Relaxed structures from a DFT study of Si substituting for Ti at the coincidence interface of C54 TiSi2(001) with Ta-terminated WC-type TaN(0001)

They can include metastable forms and reference structures, such as a clean host or a free molecule. Learned potentials proposed many of the starting structures, and made any amorphous part.

A periodic cell (N57Si85Ta76Ti41), relaxed in r2SCAN with the first 59 atoms held:
259
Lattice="11.873 4.1324 0 2.3153 12.3972 0 0.4343 0.3208 24.1686" pbc="T T T"
Si 9.677 5.184 0.043
Si 1.862 6.778 0.019
Si 11.534 9.243 0.044
Si 6.886 9.517 0.03
Si 9.254 13.651 0
Si 4.654 2.365 0.056
Si 4.646 5.151 0.074
Si 6.914 6.719 0.055
Si 11.966 6.687 0.053
Ti 7.105 4.066 0.214
Ti 4.449 7.797 0.209
Si 2.211 9.549 0.192
Ti 6.93 12.13 0.25
Si 11.642 14.684 0.176
Ti 2.358 3.856 0.275
Ti 9.185 8.05 0.252
Ti 11.47 12.011 0.262
Ti 2.332 12.211 0.251
Si 2.337 1.17 0.476
Si 9.191 10.695 0.472
N 4.454 2.196 20.539
N 1.575 2.393 20.547
N 8.96 4.377 20.502
N 6.085 4.59 20.497
N 3.201 4.788 20.518
N 10.556 6.762 20.51
N 7.686 6.989 20.485
N 4.837 7.207 20.481
N 1.982 7.398 20.511
N 12.201 9.172 20.499
N 9.325 9.377 20.541
N 6.466 9.595 20.469
N 3.54 9.807 20.475
N 8.063 11.978 20.526
N 5.159 12.203 20.525
N 12.563 14.166 20.527
N 9.671 14.342 20.477
N 14.159 16.542 20.509
N 10.945 11.767 20.552
Ta 7.452 3.585 21.884
Ta 4.952 8.907 21.865
Ta 6.556 11.261 21.943
Ta 8.157 13.649 21.947
Ta 4.6 3.892 22.011
Ta 1.677 4.059 21.974
Ta 11.893 5.793 21.985
Ta 8.993 6.063 21.969
Ta 6.201 6.26 21.992
Ta 3.402 6.442 21.974
Ta 10.73 8.451 21.969
Ta 7.803 8.623 21.984
Ta 2.095 9.028 22.011
Ta 12.369 10.837 21.98
Ta 3.634 11.432 21.972
Ta 11.091 13.462 21.982
Ta 12.641 15.888 22.016
Ta 2.965 1.464 22.104
Ta 9.436 11.041 22.095
Si 5.025 10.939 24.163
Ti 3.366 5.928 2.219
Ti 8.188 5.94 2.206
Si 8.256 3.194 2.3
Si 5.757 4.531 2.288
Si 10.549 4.518 2.308
Si 0.98 4.561 2.298
Si 5.801 7.334 2.286
Si 10.574 7.312 2.264
Si 3.297 8.666 2.3
Ti 5.729 10.059 2.287
Si 12.865 11.483 2.321
Ti 8.137 14.208 2.31
Ti 1.033 1.834 2.396
Si 3.492 3.164 2.387
Si 8.059 8.707 2.367
Ti 10.517 10.036 2.392
Si 3.431 11.463 2.375
Si 8.103 11.478 2.423
Si 5.769 12.797 2.428
Si 10.441 12.804 2.402
Ti 12.872 14.198 2.365
Si 8.137 4.562 4.42
Ti 5.785 5.929 4.442
Ti 10.554 5.939 4.434
Si 3.443 7.303 4.427
Si 8.208 7.312 4.428
Si 5.73 8.648 4.436
Si 1.027 0.411 4.478
Ti 3.428 1.811 4.524
Si 1.087 3.233 4.506
Si 5.846 3.221 4.471
Si 3.376 4.555 4.464
Si 10.495 8.639 4.494
Ti 3.385 10.042 4.46
Ti 8.136 10.055 4.503
Ti 12.905 10.064 4.467
Si 5.783 11.419 4.48
Si 10.534 11.453 4.488
Si 8.097 12.843 4.501
Si 12.861 12.811 4.477
Ti 10.505 14.23 4.476
Si 12.908 15.59 4.462
Si 4.615 9.339 6.549
Si 2.181 2.511 6.649
Si 6.961 2.504 6.613
Ti 4.623 3.879 6.637
Ti 9.373 3.865 6.57
Si 7.041 5.248 6.605
Si 2.272 5.25 6.639
Si 11.764 5.297 6.578
Si 4.553 6.585 6.602
Si 9.303 6.57 6.588
Ti 2.214 7.969 6.584
Ti 6.972 7.967 6.577
Ti 11.71 7.997 6.647
Si 9.368 9.376 6.613
Si 11.682 10.739 6.582
Si 2.174 10.752 6.566
Si 6.939 10.775 6.599
Ti 4.584 12.154 6.57
Ti 9.331 12.159 6.593
Si 6.993 13.548 6.634
Si 11.729 13.522 6.579
Si 4.632 10.713 8.6
Si 2.342 1.115 8.706
Si 9.366 5.254 8.712
Ti 9.318 7.99 8.749
Si 2.259 9.398 8.662
Si 6.928 9.386 8.651
Si 11.714 9.424 8.748
Si 9.288 10.759 8.671
Ti 11.712 12.138 8.69
Si 9.396 13.553 8.722
Si 11.711 14.883 8.749
Ti 14.043 16.301 8.682
Si 4.595 2.459 8.798
Ti 7.019 3.863 8.821
Si 4.7 5.303 8.783
Si 2.149 6.635 8.78
Si 6.95 6.55 8.756
Si 11.652 6.597 8.81
Ti 4.594 7.991 8.77
Ti 6.975 12.152 8.771
Ti 2.23 3.883 8.862
Si 3.561 11.446 10.548
Si 8.131 9.161 10.659
Ti 1.225 1.822 10.814
Ti 5.767 10.074 10.822
Ti 10.438 10.077 10.81
Si 10.482 12.738 10.817
Ti 13.071 14.29 10.804
Ti 3.303 5.745 10.853
Si 12.892 11.633 10.892
Ti 8.358 14.469 10.862
Si 3.53 3.11 11.006
Si 5.739 4.651 11.025
Si 10.515 7.208 10.998
Si 3.387 8.767 11.045
Si 5.783 12.691 11.045
Si 11.094 4.453 11.123
Si 7.941 6.78 11.05
Si 5.41 7.452 11.083
Si 12.621 8.829 11.052
Si 8.101 11.708 11.1
Si 10.858 15.376 11.097
Ta 3.632 11.483 13.119
Ta 2.977 1.514 13.243
Ta 9.071 6.038 13.218
Ta 6.189 6.265 13.224
Ta 7.802 8.672 13.19
Ta 12.369 10.743 13.238
Ta 11.024 13.458 13.223
Ta 7.388 3.656 13.282
Ta 4.596 3.876 13.263
Ta 1.784 4.047 13.287
Ta 11.915 5.822 13.262
Ta 10.738 8.448 13.263
Ta 4.923 8.895 13.31
Ta 2.009 9.024 13.269
Ta 9.468 11.057 13.263
Ta 6.523 11.264 13.307
Ta 8.134 13.585 13.346
Ta 12.567 15.785 13.268
Ta 3.343 6.511 13.376
N 4.463 2.2 14.748
N 1.573 2.395 14.735
N 8.931 4.368 14.73
N 6.067 4.597 14.748
N 10.559 6.774 14.728
N 7.705 6.989 14.688
N 12.228 9.129 14.738
N 9.319 9.374 14.702
N 6.436 9.596 14.73
N 3.53 9.82 14.711
N 10.942 11.762 14.713
N 5.142 12.208 14.703
N 12.534 14.14 14.729
N 9.654 14.379 14.724
N 14.135 16.538 14.691
N 3.218 4.814 14.766
N 4.849 7.203 14.761
N 1.923 7.407 14.768
N 8.051 11.957 14.766
Ta 3.656 11.478 16.14
Ta 2.959 1.465 16.175
Ta 7.46 3.643 16.17
Ta 4.58 3.859 16.186
Ta 1.704 4.069 16.183
Ta 11.95 5.814 16.163
Ta 9.076 6.039 16.154
Ta 6.207 6.26 16.166
Ta 3.323 6.472 16.194
Ta 10.696 8.426 16.167
Ta 7.822 8.649 16.151
Ta 4.936 8.871 16.169
Ta 2.049 9.083 16.172
Ta 12.311 10.816 16.176
Ta 9.434 11.033 16.174
Ta 6.546 11.258 16.174
Ta 11.043 13.424 16.166
Ta 8.161 13.644 16.186
Ta 12.65 15.823 16.162
N 4.459 2.189 17.634
N 1.582 2.404 17.631
N 8.963 4.37 17.612
N 6.082 4.587 17.62
N 3.202 4.798 17.634
N 10.575 6.761 17.616
N 7.703 6.983 17.61
N 4.825 7.199 17.618
N 1.938 7.414 17.628
N 12.196 9.151 17.626
N 9.319 9.373 17.62
N 6.441 9.593 17.611
N 3.548 9.815 17.607
N 10.933 11.76 17.625
N 8.053 11.976 17.627
N 5.159 12.203 17.619
N 12.544 14.155 17.619
N 9.666 14.367 17.621
N 14.155 16.547 17.612
Ta 4.94 8.869 19.048
Ta 2.961 1.466 19.098
Ta 7.465 3.639 19.058
Ta 4.582 3.855 19.083
Ta 1.701 4.073 19.084
Ta 11.953 5.818 19.076
Ta 9.08 6.038 19.064
Ta 6.201 6.254 19.061
Ta 3.325 6.465 19.076
Ta 10.697 8.432 19.075
Ta 7.824 8.654 19.061
Ta 2.056 9.083 19.073
Ta 12.319 10.82 19.08
Ta 9.441 11.038 19.096
Ta 6.553 11.261 19.068
Ta 3.665 11.478 19.062
Ta 11.052 13.424 19.075
Ta 8.165 13.642 19.076
Ta 12.66 15.821 19.072

A periodic cell (N57Si85Ta76Ti41), relaxed in r2SCAN with the first 59 atoms held:
259
Lattice="11.873 4.1324 0 2.3153 12.3972 0 0.4343 0.3208 24.1686" pbc="T T T"
Si 9.677 5.184 0.043
Si 1.862 6.778 0.019
Si 11.534 9.243 0.044
Si 6.886 9.517 0.03
Si 9.254 13.651 0
Si 4.654 2.365 0.056
Si 4.646 5.151 0.074
Si 6.914 6.719 0.055
Si 11.966 6.687 0.053
Ti 7.105 4.066 0.214
Ti 4.449 7.797 0.209
Si 2.211 9.549 0.192
Ti 6.93 12.13 0.25
Si 11.642 14.684 0.176
Ti 2.358 3.856 0.275
Ti 9.185 8.05 0.252
Ti 11.47 12.011 0.262
Ti 2.332 12.211 0.251
Si 2.337 1.17 0.476
Si 9.191 10.695 0.472
N 4.454 2.196 20.539
N 1.575 2.393 20.547
N 8.96 4.377 20.502
N 6.085 4.59 20.497
N 3.201 4.788 20.518
N 10.556 6.762 20.51
N 7.686 6.989 20.485
N 4.837 7.207 20.481
N 1.982 7.398 20.511
N 12.201 9.172 20.499
N 9.325 9.377 20.541
N 6.466 9.595 20.469
N 3.54 9.807 20.475
N 8.063 11.978 20.526
N 5.159 12.203 20.525
N 12.563 14.166 20.527
N 9.671 14.342 20.477
N 14.159 16.542 20.509
N 10.945 11.767 20.552
Ta 7.452 3.585 21.884
Ta 4.952 8.907 21.865
Ta 6.556 11.261 21.943
Ta 8.157 13.649 21.947
Ta 4.6 3.892 22.011
Ta 1.677 4.059 21.974
Ta 11.893 5.793 21.985
Ta 8.993 6.063 21.969
Ta 6.201 6.26 21.992
Ta 3.402 6.442 21.974
Ta 10.73 8.451 21.969
Ta 7.803 8.623 21.984
Ta 2.095 9.028 22.011
Ta 12.369 10.837 21.98
Ta 3.634 11.432 21.972
Ta 11.091 13.462 21.982
Ta 12.641 15.888 22.016
Ta 2.965 1.464 22.104
Ta 9.436 11.041 22.095
Si 5.025 10.939 24.163
Ti 3.371 5.945 2.221
Ti 8.196 5.955 2.211
Si 8.267 3.211 2.298
Si 5.763 4.549 2.29
Si 10.557 4.54 2.315
Si 0.985 4.575 2.296
Si 10.582 7.327 2.271
Si 5.809 7.351 2.285
Si 3.309 8.685 2.3
Ti 5.738 10.077 2.287
Si 12.87 11.501 2.32
Ti 8.148 14.225 2.309
Ti 1.041 1.853 2.398
Si 3.5 3.183 2.388
Si 8.069 8.723 2.366
Ti 10.525 10.053 2.393
Si 3.435 11.484 2.379
Si 8.113 11.498 2.423
Si 5.778 12.82 2.429
Si 10.449 12.822 2.402
Ti 12.882 14.219 2.368
Si 8.15 4.583 4.429
Ti 5.795 5.948 4.444
Si 3.452 7.325 4.43
Si 8.22 7.326 4.435
Si 5.735 8.67 4.429
Si 1.038 0.437 4.484
Ti 3.443 1.833 4.533
Si 5.861 3.237 4.473
Si 1.093 3.254 4.514
Si 3.383 4.58 4.463
Ti 10.562 5.961 4.45
Si 10.5 8.656 4.503
Ti 3.396 10.066 4.461
Ti 8.15 10.076 4.498
Ti 12.915 10.084 4.458
Si 5.791 11.445 4.477
Si 10.548 11.478 4.487
Si 12.872 12.831 4.474
Si 8.109 12.864 4.508
Ti 10.509 14.253 4.475
Si 12.91 15.615 4.473
Si 6.973 2.536 6.632
Ti 4.621 3.899 6.623
Ti 9.393 3.917 6.6
Si 2.266 5.273 6.644
Si 7.042 5.266 6.589
Si 11.793 5.34 6.585
Si 4.553 6.612 6.597
Si 9.329 6.627 6.61
Ti 2.226 8.002 6.587
Ti 6.985 8.028 6.56
Si 4.642 9.385 6.557
Si 9.399 9.438 6.626
Si 2.204 10.787 6.569
Si 6.961 10.83 6.585
Si 11.696 10.771 6.574
Ti 4.602 12.18 6.577
Ti 9.356 12.189 6.6
Si 7.02 13.578 6.646
Si 11.742 13.567 6.562
Si 2.205 2.541 6.658
Ti 11.725 8.055 6.668
Si 7.036 9.496 8.63
Si 4.651 10.744 8.626
Si 2.358 1.13 8.721
Si 6.928 6.625 8.653
Si 2.297 9.439 8.663
Ti 11.787 12.206 8.656
Si 11.729 14.897 8.735
Ti 14.085 16.326 8.668
Si 4.613 2.507 8.807
Ti 7.041 3.905 8.847
Si 4.659 5.299 8.764
Si 9.435 5.271 8.781
Si 2.169 6.65 8.772
Si 11.696 6.679 8.822
Ti 4.608 8.022 8.764
Ti 9.347 8.041 8.783
Si 11.682 9.531 8.799
Si 9.415 10.793 8.752
Ti 7.041 12.161 8.797
Si 9.446 13.556 8.753
Ti 2.191 3.909 8.891
Si 7.685 8.387 10.579
Si 3.519 11.464 10.57
Ti 1.188 1.786 10.813
Ti 3.328 5.745 10.846
Ti 8.021 5.916 10.809
Ti 5.777 10.052 10.825
Si 10.585 12.621 10.822
Ti 13.065 14.307 10.801
Si 13.03 11.692 10.907
Ti 8.334 14.415 10.862
Si 3.479 3.082 11.004
Si 8.517 3.079 11.023
Si 10.89 4.52 11.038
Si 5.737 4.64 11.02
Si 12.54 9.161 11.039
Si 5.733 12.682 11.034
Si 10.45 6.967 11.088
Si 5.517 7.378 11.089
Si 3.428 8.711 11.052
Si 9.744 9.404 11.124
Si 8.03 11.731 11.107
Ta 3.653 11.467 13.125
Ta 2.97 1.508 13.244
Ta 1.753 4.058 13.234
Ta 7.787 8.619 13.163
Ta 12.345 10.791 13.246
Ta 9.459 11.029 13.215
Ta 11.008 13.46 13.2
Ta 7.372 3.65 13.267
Ta 4.579 3.856 13.251
Ta 11.924 5.794 13.277
Ta 9.094 6.04 13.293
Ta 6.177 6.213 13.264
Ta 10.744 8.414 13.274
Ta 4.925 8.868 13.305
Ta 2.007 9.032 13.262
Ta 6.522 11.242 13.304
Ta 12.582 15.783 13.259
Ta 3.332 6.503 13.373
Ta 8.133 13.566 13.352
N 4.462 2.187 14.748
N 1.577 2.398 14.723
N 8.933 4.357 14.732
N 3.2 4.8 14.747
N 7.698 6.971 14.71
N 12.234 9.137 14.731
N 9.316 9.358 14.686
N 6.438 9.577 14.723
N 3.533 9.809 14.71
N 10.935 11.76 14.704
N 5.145 12.196 14.705
N 12.532 14.14 14.719
N 9.649 14.362 14.726
N 14.141 16.527 14.697
N 6.062 4.582 14.751
N 10.578 6.768 14.752
N 4.837 7.194 14.768
N 1.909 7.404 14.758
N 8.058 11.934 14.757
Ta 7.821 8.64 16.148
Ta 3.658 11.47 16.142
Ta 2.96 1.458 16.172
Ta 7.459 3.633 16.167
Ta 4.575 3.85 16.182
Ta 1.703 4.066 16.172
Ta 11.956 5.811 16.17
Ta 9.076 6.032 16.169
Ta 6.201 6.252 16.174
Ta 3.317 6.465 16.189
Ta 10.7 8.423 16.169
Ta 4.933 8.863 16.169
Ta 2.046 9.078 16.168
Ta 12.307 10.815 16.172
Ta 9.434 11.024 16.163
Ta 6.548 11.247 16.17
Ta 11.04 13.418 16.16
Ta 8.161 13.634 16.185
Ta 12.65 15.816 16.162
N 4.458 2.184 17.632
N 1.584 2.401 17.63
N 8.962 4.362 17.614
N 6.079 4.578 17.62
N 3.2 4.794 17.63
N 10.578 6.758 17.621
N 7.701 6.979 17.614
N 4.821 7.194 17.618
N 1.936 7.41 17.626
N 12.197 9.147 17.624
N 9.318 9.37 17.616
N 6.441 9.587 17.609
N 3.547 9.81 17.607
N 10.93 11.756 17.622
N 8.055 11.969 17.625
N 5.16 12.197 17.617
N 12.543 14.15 17.617
N 9.665 14.361 17.62
N 14.155 16.542 17.613
Ta 4.939 8.866 19.047
Ta 2.961 1.464 19.097
Ta 7.464 3.636 19.057
Ta 4.58 3.852 19.081
Ta 1.701 4.071 19.082
Ta 11.954 5.816 19.078
Ta 9.08 6.035 19.067
Ta 6.199 6.25 19.062
Ta 3.324 6.463 19.075
Ta 10.697 8.43 19.075
Ta 7.824 8.652 19.06
Ta 2.056 9.08 19.071
Ta 12.318 10.818 19.078
Ta 9.441 11.036 19.093
Ta 6.553 11.258 19.066
Ta 3.666 11.475 19.062
Ta 11.051 13.421 19.073
Ta 8.165 13.639 19.074
Ta 12.659 15.818 19.072

A periodic cell (N57Si85Ta76Ti41), relaxed in r2SCAN with the first 59 atoms held:
259
Lattice="11.873 4.1324 0 2.3153 12.3972 0 0.4343 0.3208 24.1686" pbc="T T T"
Si 9.677 5.184 0.043
Si 1.862 6.778 0.019
Si 11.534 9.243 0.044
Si 6.886 9.517 0.03
Si 9.254 13.651 0
Si 4.654 2.365 0.056
Si 4.646 5.151 0.074
Si 6.914 6.719 0.055
Si 11.966 6.687 0.053
Ti 7.105 4.066 0.214
Ti 4.449 7.797 0.209
Si 2.211 9.549 0.192
Ti 6.93 12.13 0.25
Si 11.642 14.684 0.176
Ti 2.358 3.856 0.275
Ti 9.185 8.05 0.252
Ti 11.47 12.011 0.262
Ti 2.332 12.211 0.251
Si 2.337 1.17 0.476
Si 9.191 10.695 0.472
N 4.454 2.196 20.539
N 1.575 2.393 20.547
N 8.96 4.377 20.502
N 6.085 4.59 20.497
N 3.201 4.788 20.518
N 10.556 6.762 20.51
N 7.686 6.989 20.485
N 4.837 7.207 20.481
N 1.982 7.398 20.511
N 12.201 9.172 20.499
N 9.325 9.377 20.541
N 6.466 9.595 20.469
N 3.54 9.807 20.475
N 8.063 11.978 20.526
N 5.159 12.203 20.525
N 12.563 14.166 20.527
N 9.671 14.342 20.477
N 14.159 16.542 20.509
N 10.945 11.767 20.552
Ta 7.452 3.585 21.884
Ta 4.952 8.907 21.865
Ta 6.556 11.261 21.943
Ta 8.157 13.649 21.947
Ta 4.6 3.892 22.011
Ta 1.677 4.059 21.974
Ta 11.893 5.793 21.985
Ta 8.993 6.063 21.969
Ta 6.201 6.26 21.992
Ta 3.402 6.442 21.974
Ta 10.73 8.451 21.969
Ta 7.803 8.623 21.984
Ta 2.095 9.028 22.011
Ta 12.369 10.837 21.98
Ta 3.634 11.432 21.972
Ta 11.091 13.462 21.982
Ta 12.641 15.888 22.016
Ta 2.965 1.464 22.104
Ta 9.436 11.041 22.095
Si 5.025 10.939 24.163
Ti 3.345 5.916 2.218
Ti 8.166 5.917 2.21
Si 8.231 3.175 2.31
Si 0.96 4.543 2.292
Si 5.731 4.512 2.288
Si 10.522 4.493 2.307
Si 5.78 7.317 2.293
Si 10.548 7.291 2.265
Si 3.274 8.651 2.298
Ti 5.703 10.04 2.287
Si 12.845 11.465 2.324
Ti 8.112 14.189 2.316
Ti 1.009 1.81 2.395
Si 3.466 3.145 2.387
Si 8.036 8.693 2.357
Ti 10.496 10.021 2.394
Si 3.402 11.44 2.385
Si 8.083 11.46 2.425
Si 5.744 12.774 2.428
Si 10.416 12.788 2.403
Ti 12.846 14.18 2.374
Si 3.331 4.541 4.447
Si 8.082 4.535 4.435
Ti 10.502 5.91 4.429
Si 3.38 7.285 4.444
Si 8.143 7.283 4.42
Si 5.65 8.633 4.434
Si 0.978 0.383 4.479
Ti 3.384 1.789 4.523
Si 1.032 3.202 4.492
Si 5.8 3.192 4.482
Ti 5.729 5.907 4.454
Si 10.434 8.617 4.479
Ti 3.323 10.022 4.468
Ti 8.069 10.036 4.5
Ti 12.838 10.041 4.468
Si 5.723 11.403 4.485
Si 10.469 11.435 4.499
Si 8.04 12.814 4.512
Si 12.794 12.781 4.482
Ti 10.445 14.206 4.491
Si 12.847 15.578 4.486
Si 9.244 6.545 6.548
Ti 6.887 7.956 6.546
Si 2.125 2.456 6.636
Ti 4.537 3.832 6.623
Ti 9.298 3.83 6.624
Si 2.173 5.18 6.6
Si 6.955 5.212 6.617
Si 11.703 5.255 6.577
Si 4.476 6.558 6.605
Ti 2.135 7.968 6.603
Ti 11.652 7.965 6.611
Si 4.53 9.333 6.593
Si 9.301 9.353 6.585
Si 6.848 10.738 6.595
Si 11.627 10.722 6.601
Ti 4.496 12.092 6.591
Ti 9.265 12.129 6.623
Si 6.931 13.505 6.645
Si 11.67 13.494 6.604
Si 13.965 14.838 6.584
Si 6.89 2.467 6.652
Si 2.196 6.536 8.649
Si 6.819 9.367 8.643
Si 2.263 1.061 8.703
Si 6.786 6.606 8.684
Ti 9.263 7.923 8.668
Si 11.543 9.351 8.698
Si 4.465 10.684 8.692
Si 9.16 10.692 8.688
Ti 11.602 12.092 8.745
Ti 14.008 16.288 8.669
Si 4.527 2.429 8.79
Ti 2.139 3.804 8.824
Si 4.582 5.219 8.787
Si 9.337 5.212 8.783
Si 11.607 6.575 8.763
Ti 4.434 7.97 8.795
Si 2.123 9.451 8.764
Ti 6.883 12.093 8.792
Si 9.348 13.511 8.789
Si 11.66 14.795 8.798
Ti 6.974 3.847 8.868
Si 12.651 10.762 10.54
Si 7.936 8.612 10.576
Si 3.297 11.416 10.68
Ti 1.133 1.714 10.798
Ti 3.138 5.614 10.846
Ti 7.933 5.965 10.801
Ti 10.227 9.87 10.818
Ti 5.643 10.013 10.842
Ti 8.162 14.337 10.861
Si 3.417 3.024 11
Si 8.712 3.286 10.993
Si 5.693 4.601 11.008
Si 10.686 4.768 11.027
Si 5.692 7.417 11.047
Si 10.168 12.5 10.98
Si 5.646 12.599 11.037
Si 10.146 7.229 11.057
Si 3.368 8.278 11.134
Si 12.412 8.43 11.065
Si 7.949 11.409 11.089
Si 12.547 13.141 11.069
Ta 7.828 8.647 13.137
Ta 3.002 1.5 13.241
Ta 7.408 3.646 13.229
Ta 4.583 3.855 13.242
Ta 12.368 10.812 13.162
Ta 3.723 11.512 13.178
Ta 11.045 13.493 13.226
Ta 12.649 15.822 13.239
Ta 1.78 4.055 13.277
Ta 11.935 5.818 13.282
Ta 9.105 6.047 13.272
Ta 6.2 6.207 13.255
Ta 3.344 6.52 13.343
Ta 10.754 8.451 13.283
Ta 4.949 8.863 13.307
Ta 2.073 9.118 13.258
Ta 9.476 11.053 13.276
Ta 6.552 11.251 13.315
Ta 8.179 13.58 13.365
N 4.482 2.191 14.748
N 1.596 2.405 14.734
N 8.967 4.361 14.71
N 6.086 4.581 14.735
N 10.59 6.784 14.748
N 7.718 6.984 14.693
N 1.944 7.441 14.727
N 12.246 9.167 14.717
N 9.336 9.376 14.701
N 6.463 9.582 14.718
N 3.572 9.829 14.724
N 10.961 11.779 14.7
N 5.18 12.214 14.732
N 12.552 14.158 14.726
N 9.669 14.38 14.737
N 14.164 16.553 14.703
N 3.23 4.819 14.751
N 4.858 7.201 14.759
N 8.065 11.946 14.778
Ta 7.837 8.646 16.145
Ta 2.976 1.471 16.179
Ta 7.477 3.643 16.159
Ta 4.593 3.86 16.176
Ta 1.718 4.081 16.174
Ta 11.97 5.824 16.172
Ta 9.092 6.041 16.161
Ta 6.217 6.257 16.164
Ta 3.335 6.477 16.181
Ta 10.714 8.436 16.169
Ta 4.953 8.87 16.167
Ta 2.067 9.091 16.165
Ta 12.33 10.83 16.154
Ta 9.451 11.035 16.176
Ta 6.564 11.254 16.181
Ta 3.677 11.483 16.155
Ta 11.06 13.432 16.163
Ta 8.175 13.645 16.189
Ta 12.669 15.828 16.159
N 4.47 2.192 17.635
N 1.594 2.411 17.632
N 8.973 4.369 17.61
N 6.092 4.584 17.615
N 3.212 4.802 17.628
N 10.588 6.766 17.62
N 7.711 6.984 17.61
N 4.833 7.198 17.614
N 1.948 7.419 17.619
N 12.209 9.161 17.619
N 9.329 9.376 17.619
N 6.453 9.59 17.612
N 3.56 9.815 17.609
N 10.946 11.764 17.62
N 8.066 11.977 17.631
N 5.172 12.206 17.625
N 12.556 14.16 17.617
N 9.677 14.37 17.619
N 14.165 16.551 17.616
Ta 4.946 8.868 19.048
Ta 2.967 1.468 19.1
Ta 7.471 3.64 19.055
Ta 4.587 3.857 19.08
Ta 1.707 4.077 19.081
Ta 11.959 5.82 19.078
Ta 9.085 6.038 19.064
Ta 6.205 6.253 19.059
Ta 3.33 6.467 19.071
Ta 10.703 8.435 19.074
Ta 7.83 8.654 19.06
Ta 2.062 9.084 19.07
Ta 12.325 10.823 19.074
Ta 9.448 11.039 19.095
Ta 6.56 11.261 19.07
Ta 3.672 11.479 19.066
Ta 11.058 13.425 19.073
Ta 8.172 13.643 19.076
Ta 12.665 15.822 19.071
